Relaxed surfaces of YbAlB4 (Pbam)

Miller indices refer to the conventional cell with roughly a = 5.9 Å, b = 11.5 Å, c = 3.5 Å. A slab's termination, or an adsorbate's site, needn't be the most stable one. Unless it was free, the lattice is the bulk crystal's, which may come from another functional.

A (221) slab (20 Al, 80 B and 20 Yb atoms), relaxed in PBEsol with the first 48 atoms held:
120
Lattice="9.0808 0 0 -3.8511 12.3021 0 0 0 26.4213" pbc="T T F"
B 5.959 7.092 11.205
Al -1.23 8.285 11.199
Yb -2.116 11.238 11.246
B 1.06 8.744 11.402
B 5.668 8.889 11.544
B 3.668 0.803 11.556
B 7.593 3.401 11.804
B 2.985 3.604 11.798
B 0.521 11.542 11.824
Al 0.696 4.079 11.961
B 2.641 5.308 12.036
Yb 6.276 1.061 12.079
B 8.912 0.446 12.296
Yb 5.278 4.692 12.253
Al 1.777 1.675 12.371
B -0.513 2.15 12.534
B 3.96 2.352 12.528
B -1.899 6.514 12.508
B -1.196 4.951 12.776
B 2.035 9.166 12.788
B -2.438 9.312 12.93
Yb 0.737 6.818 13.086
Al -0.149 9.771 13.133
B 1.743 10.964 13.127
B 3.345 6.273 13.294
Al 5.236 7.466 13.288
Yb 4.35 10.419 13.336
B -1.555 7.925 13.491
B 3.053 8.071 13.633
B -2.798 12.287 13.645
B 4.978 2.583 13.893
B 0.37 2.786 13.888
B -2.094 10.723 13.913
Al 7.162 3.261 14.05
B 0.026 4.489 14.125
Yb 3.661 0.243 14.168
Yb 2.663 3.874 14.342
B 2.446 11.929 14.386
Al 8.243 0.856 14.461
B 5.953 1.331 14.623
B 1.345 1.534 14.618
B 4.567 5.695 14.597
B 5.27 4.132 14.865
B -0.58 8.348 14.877
B 4.028 8.493 15.019
Yb -1.878 5.999 15.175
Al -2.764 8.952 15.223
B -0.872 10.145 15.216
B -0.694 5.342 7.601
B -0.906 6.818 7.995
Yb 1.591 6.366 8.069
B 0.147 4.33 8.404
B 3.387 8.091 8.548
Yb 6.002 8.373 8.846
B -1.802 10.898 8.754
B 4.036 6.648 8.865
Al 1.468 9.181 8.862
B 2.751 10.953 8.853
Al 5.055 11.343 8.937
B 1.806 0.133 9.072
B -0.428 7.943 9.073
Yb 0.526 12.093 9.105
B 3.712 9.602 9.219
B -0.783 9.695 9.368
B 6.987 0.096 9.667
B 6.307 1.63 9.696
B 1.163 4.234 9.68
B 5.483 4.379 9.847
Al 3.335 4.866 9.848
Yb -0.176 1.952 9.887
B 5.259 6.081 9.944
B 2.432 1.29 10.148
Al 4.38 2.506 10.221
Yb -1.259 5.481 10.156
B 2.112 2.978 10.415
B 6.552 3.161 10.403
B 0.739 7.34 10.426
B 1.422 5.787 10.703
B 4.668 10.002 10.701
B 0.175 10.133 10.809
Al 2.461 10.571 11.045
B 4.385 11.766 11.045
Yb 3.357 7.653 11.061
B 0.715 5.482 15.373
Al 2.631 6.668 15.372
Yb 1.731 9.608 15.386
B 4.919 7.112 15.618
B 0.431 7.25 15.71
B 3.675 11.457 15.727
B 2.37 1.758 15.954
B 6.81 1.951 16.033
B 4.365 9.909 15.992
Yb -2.752 11.734 16.149
Al 4.53 2.428 16.217
B 6.492 3.644 16.278
B -0.175 11.128 16.438
Yb 0.002 3.034 16.475
Al 5.61 0.058 16.626
B 3.387 0.53 16.648
B 1.938 4.865 16.726
B 7.814 0.727 16.762
B 2.586 3.289 16.865
B 5.894 7.556 17.054
B 1.428 7.652 17.17
B 7.132 4.804 17.344
Yb 4.568 5.14 17.337
B 5.583 9.329 17.368
Al 0.05 5.904 17.478
Al 3.671 8.083 17.515
Yb -0.889 8.784 17.527
B 2.36 6.296 17.554
B 6.906 6.342 17.669
B 1.021 10.61 17.766
B 1.735 9.15 17.857
B -0.086 0.784 17.958
Al 2.036 1.62 18.175
B -2.799 10.468 18.388
Yb 3.716 10.95 18.357
Al -0.776 11.588 18.55
B -3.036 12.017 18.756

A (031) slab (20 Al, 80 B and 20 Yb atoms), relaxed in PBEsol with the first 45 atoms held:
120
Lattice="5.9136 0 0 0 15.4289 0 0 0 28.4456" pbc="T T F"
Yb 2.191 5.53 11.911
B 1.23 8.059 11.873
Yb 3.723 0.665 12.161
B 2.807 13.611 12.242
B 4.684 13.565 12.2
B 3.738 3.362 12.275
B 0.678 3.501 12.4
Al 0.83 1.168 12.615
Al 3.787 11.587 12.736
B 3.635 9.255 12.951
B 0.782 9.394 13.077
B 5.764 14.573 13.11
Yb 0.766 12.091 13.19
B 1.727 14.62 13.152
Yb 5.147 7.225 13.44
B 0.15 4.743 13.521
B 4.187 4.696 13.479
B 5.132 9.922 13.554
B 2.279 10.061 13.679
Al 2.127 7.728 13.894
Al 5.084 2.719 14.015
B 5.236 0.386 14.23
B 2.175 0.525 14.356
B 3.107 5.704 14.389
B 1.23 5.751 14.431
Yb 2.191 3.222 14.469
Yb 3.723 13.785 14.719
B 3.738 1.053 14.833
B 2.807 11.303 14.8
B 4.684 11.256 14.758
B 0.678 1.192 14.958
Al 0.83 14.288 15.173
Al 3.787 9.279 15.294
B 3.635 6.946 15.509
B 0.782 7.085 15.635
Yb 0.766 9.782 15.748
B 1.727 12.311 15.71
B 5.764 12.265 15.668
B 4.187 2.388 16.037
Yb 5.147 4.917 15.998
B 0.15 2.434 16.079
B 5.132 7.614 16.112
B 2.279 7.753 16.237
Al 2.127 5.42 16.452
Al 5.084 0.41 16.573
Al 3.7 0.567 7.558
Yb 0.741 1.155 8.048
B 3.633 13.762 8.024
B 0.765 13.992 8.211
Yb 5.174 11.833 8.289
B 5.116 14.478 8.429
B 0.04 9.378 8.562
B 4.358 9.376 8.552
Al 2.148 12.313 8.583
B 2.275 14.622 8.553
Al 5.159 7.31 8.921
B 5.246 4.982 9.234
B 1.275 10.328 9.238
B 3.108 10.297 9.225
Yb 2.203 7.861 9.314
B 2.197 5.22 9.442
B 4.643 0.471 9.624
Yb 3.71 3.032 9.566
B 3.76 5.682 9.641
B 2.812 0.512 9.667
B 0.688 5.822 9.774
Al 0.829 3.532 9.905
Al 3.763 13.876 10.212
B 3.639 11.542 10.382
B 1.723 1.54 10.544
B 5.748 1.478 10.512
B 0.789 11.691 10.509
Yb 0.767 14.398 10.686
B 4.219 7.036 10.933
B 0.146 7.074 10.973
Yb 5.168 9.555 10.969
B 5.136 12.21 10.987
B 2.282 12.348 11.102
Al 2.134 10.038 11.316
Al 5.097 5.027 11.48
B 5.234 2.701 11.653
B 2.169 2.841 11.786
B 3.116 8.029 11.813
B 5.235 13.52 16.816
Yb 2.207 0.907 16.943
B 3.109 3.413 16.941
B 2.176 13.659 16.935
B 1.237 3.445 16.99
Yb 3.721 11.468 17.24
B 4.682 8.94 17.313
B 2.797 8.984 17.364
B 3.742 14.184 17.408
B 0.677 14.328 17.54
Al 0.809 11.987 17.711
Al 3.783 6.949 17.86
B 3.644 4.65 18.126
Yb 0.744 7.424 18.206
B 5.768 9.934 18.2
B 0.781 4.785 18.252
B 1.695 9.97 18.253
Yb 5.153 2.606 18.604
B 4.228 0.119 18.672
B 0.142 0.153 18.684
B 5.13 5.336 18.687
B 2.271 5.455 18.858
Al 2.191 3.178 18.996
B 2.986 1.069 19.344
Al 5.099 13.538 19.321
B 1.397 1.07 19.352
B 5.229 11.207 19.37
B 2.152 11.336 19.54
Yb 2.207 14.028 19.635
B 3.72 11.823 19.714
B 2.888 6.74 19.904
B 4.664 6.706 19.852
Yb 3.737 9.145 19.878
B 0.664 12.057 19.92
Al 0.731 9.722 20.268
B 1.565 7.461 20.578
B 5.897 7.645 20.59

A (031) slab (20 Al, 80 B and 20 Yb atoms), relaxed in PBEsol with the first 43 atoms held:
120
Lattice="5.9136 0 0 0 15.4289 0 0 0 28.2686" pbc="T T F"
Al 2.127 7.728 11.911
Al 5.084 2.719 12.032
B 5.236 0.386 12.247
B 2.175 0.525 12.372
B 3.107 5.704 12.405
B 1.23 5.751 12.447
Yb 2.191 3.222 12.486
Yb 3.723 13.785 12.736
B 3.738 1.053 12.849
B 2.807 11.303 12.816
B 4.684 11.256 12.774
B 0.678 1.192 12.975
Al 0.83 14.288 13.19
Al 3.787 9.279 13.311
B 3.635 6.946 13.526
B 0.782 7.085 13.651
B 1.727 12.311 13.726
B 5.764 12.265 13.684
Yb 0.766 9.782 13.765
Yb 5.147 4.917 14.015
B 0.15 2.434 14.095
B 4.187 2.388 14.053
B 5.132 7.614 14.128
B 2.279 7.753 14.254
Al 2.127 5.42 14.469
Al 5.084 0.41 14.59
B 5.236 13.506 14.805
B 2.175 13.645 14.93
Yb 2.191 0.913 15.044
B 1.23 3.442 15.005
B 3.107 3.396 14.963
B 4.684 8.948 15.332
Yb 3.723 11.477 15.294
B 2.807 8.994 15.374
B 3.738 14.174 15.407
B 0.678 14.313 15.533
Al 0.83 11.98 15.748
Al 3.787 6.971 15.869
B 3.635 4.638 16.084
B 0.782 4.777 16.209
B 5.764 9.956 16.242
Yb 0.766 7.474 16.323
B 1.727 10.003 16.284
Yb 3.716 2.844 7.609
B 2.921 0.471 7.861
B 4.528 0.463 7.852
Al 0.797 3.397 8.064
Al 3.718 13.847 8.234
B 1.697 1.414 8.545
B 5.769 1.405 8.523
B 3.63 11.524 8.551
Yb 0.759 14.389 8.639
B 0.768 11.742 8.773
Yb 5.161 9.571 8.869
B 5.118 12.221 8.968
B 4.337 7.108 9.091
B 0.018 7.166 9.14
Al 2.148 10.041 9.135
B 2.276 12.364 9.106
Al 5.107 5.064 9.431
B 5.238 2.663 9.674
B 2.175 2.84 9.777
B 3.102 8.022 9.798
B 1.268 8.061 9.814
Yb 2.186 5.578 9.863
B 3.742 3.386 10.227
B 4.654 13.592 10.243
Yb 3.709 0.678 10.272
B 2.815 13.63 10.284
B 0.682 3.48 10.39
Al 0.824 1.16 10.621
Al 3.765 11.581 10.775
B 3.632 9.256 10.948
B 0.788 9.395 11.087
B 5.758 14.577 11.128
B 1.726 14.628 11.168
Yb 0.768 12.093 11.252
B 0.15 4.737 11.521
B 4.19 4.697 11.481
Yb 5.161 7.243 11.531
B 5.133 9.916 11.556
B 2.28 10.056 11.675
Yb 5.147 2.6 16.532
B 4.186 0.068 16.614
B 0.158 0.116 16.659
B 5.128 5.299 16.686
B 2.28 5.442 16.828
Al 2.149 3.124 17.003
Al 5.091 13.531 17.168
B 5.235 11.222 17.383
B 1.262 1.109 17.539
B 3.101 1.065 17.498
B 2.179 11.357 17.506
Yb 2.21 14.011 17.512
Yb 3.722 9.113 17.848
B 4.696 6.623 17.918
B 2.783 6.68 17.974
B 3.745 11.888 17.971
B 0.678 12.038 18.097
Al 0.805 9.684 18.274
Al 3.766 4.688 18.622
B 3.638 2.338 18.672
B 0.797 2.485 18.826
B 1.669 7.703 18.815
B 5.799 7.659 18.752
Yb 0.749 5.147 18.925
B 5.144 2.965 19.007
Yb 5.155 0.303 19.158
B 2.29 3.186 19.221
B 4.228 13.246 19.25
B 0.152 13.286 19.255
Al 2.202 0.853 19.545
B 5.249 8.951 19.909
Al 5.121 11.249 19.853
B 1.4 14.209 19.923
B 2.995 14.215 19.918
B 2.161 9.152 20.012
B 3.732 9.507 20.244
Yb 2.21 11.768 20.202
B 0.68 9.76 20.448

A (111) slab (16 Al, 64 B and 16 Yb atoms), relaxed in PBEsol:
96
Lattice="6.8442 0 0 1.7347 11.8349 0 0 0 26.6458" pbc="T T F"
Yb 1.721 6.83 7.652
B 2.466 0.124 7.836
B 1.681 1.505 8.07
B 0.754 2.843 8.062
B 6.48 5.557 8.173
Yb 5.859 0.828 8.314
Al 1.731 9.743 8.3
B 6.173 7.139 8.364
B 0.981 4.504 8.471
B 5.349 11.245 8.701
B 3.274 1.167 8.947
Al 4.432 5.889 8.902
B 6.977 8.446 9.039
Al 5.828 3.648 9.061
B 6.615 10.271 9.246
B 2.387 5.047 9.38
Yb 4.449 8.792 9.571
Al 3.197 11.565 9.706
B 4.164 2.328 9.773
B 3.669 3.996 9.932
B 1.807 8.167 9.941
B 2.752 6.74 10.107
B 7.913 10.933 10.224
Yb 1.529 2.677 10.399
Yb 7.015 6.156 10.588
B 2.24 9.709 10.62
B 5.747 2.125 10.746
B 6.66 0.667 10.903
B 4.797 4.856 10.945
B 4.365 6.551 11.09
Yb 4.051 0.079 11.236
Al 6.928 9.048 11.208
B 6.125 3.799 11.398
B 3.562 10.387 11.573
Al 2.67 5.167 11.733
B 1.454 0.367 11.803
B 5.298 7.724 11.949
Al 4.095 2.931 12.016
B 4.913 9.514 12.169
B 0.636 4.291 12.355
Yb 2.709 8.027 12.52
Al 8.378 10.863 12.539
B 2.381 1.543 12.689
B 1.93 3.234 12.847
B 6.92 7.427 12.857
B 1.018 5.976 13.032
B 6.212 10.2 13.123
Yb 6.603 1.905 13.239
Yb 5.257 5.436 13.407
B 7.382 8.976 13.523
B 3.997 1.366 13.614
B 3.085 4.108 13.799
B 6.674 11.749 13.789
B 2.634 5.798 13.957
Al 5.216 8.314 14.107
Yb 4.041 11.149 14.126
B 4.379 3.051 14.291
B 1.837 9.662 14.477
Al 0.92 4.41 14.63
B 8.296 11.452 14.696
B 3.561 6.974 14.843
Al 2.345 2.175 14.913
B 3.188 8.789 15.073
B 5.734 3.542 15.248
Yb 7.809 7.263 15.41
Al 6.666 10.128 15.438
B 0.65 0.79 15.556
B 7.062 2.486 15.701
B 5.199 6.674 15.743
B 6.113 5.217 15.9
B 4.51 9.468 16.026
Yb 4.844 1.186 16.058
Yb 3.486 4.664 16.246
B 5.681 8.243 16.422
B 2.264 0.601 16.539
B 1.346 3.345 16.714
B 4.943 11.009 16.705
B 0.851 5.014 16.872
Al 3.553 7.612 16.94
Yb 2.301 10.384 17.075
B 2.628 2.294 17.266
B 6.979 8.905 17.4
Al 6.032 3.694 17.585
B 6.617 10.73 17.607
Al 0.584 1.453 17.744
B 1.741 6.174 17.699
B 1.401 7.932 17.945
B 4.034 2.837 18.175
B 5.687 0.202 18.282
Yb 6 6.514 18.331
Al 5.019 9.433 18.346
B 5.379 1.784 18.473
B 4.261 4.498 18.584
B 3.334 5.836 18.576
B 2.549 7.218 18.81
Yb 3.294 0.512 18.993
